Relaxed surfaces of Pd2MnSb (Fm-3m)

Miller indices refer to the conventional cell with roughly a = 6.4 Å. A slab's termination, or an adsorbate's site, needn't be the most stable one. Unless it was free, the lattice is the bulk crystal's, which may come from another functional.

A (110) slab with O added as an adsorbate (Mn8OPd16Sb8, net moment 35.4 μB), relaxed in RPBE with the first 16 atoms held:
33
Lattice="4.6234 6.5384 0 -4.6234 6.5384 0 0 0 21.215" pbc="T T F"
Sb 0 3.269 5.792
Sb 0 9.808 5.792
Mn 0 0 5.918
Mn 0 6.538 5.918
Pd -2.312 4.908 6.046
Pd 2.312 4.908 6.046
Pd -2.312 8.169 6.046
Pd 2.312 8.169 6.046
Pd 0 1.635 8.202
Mn -2.312 3.269 8.202
Mn 2.312 3.269 8.202
Pd 0 4.904 8.202
Sb -2.312 6.538 8.202
Sb 2.312 6.538 8.202
Pd 0 8.173 8.202
Pd 0 11.442 8.202
Sb -0.331 3.269 10.46
Mn 4.286 6.52 10.486
Mn -0.337 6.557 10.486
Sb -0.345 9.808 10.508
Pd -2.682 4.942 10.629
Pd 1.901 5.017 10.563
Pd -2.722 8.06 10.563
Pd 1.942 8.134 10.629
Pd -0.443 8.163 12.644
Pd -0.443 11.452 12.644
Pd -0.345 1.526 12.651
Mn 1.896 3.269 12.738
Pd -0.345 5.013 12.651
Mn 1.9 9.807 12.913
Sb 1.9 6.511 12.971
Sb -2.724 6.565 12.972
O -1.205 3.269 13.866
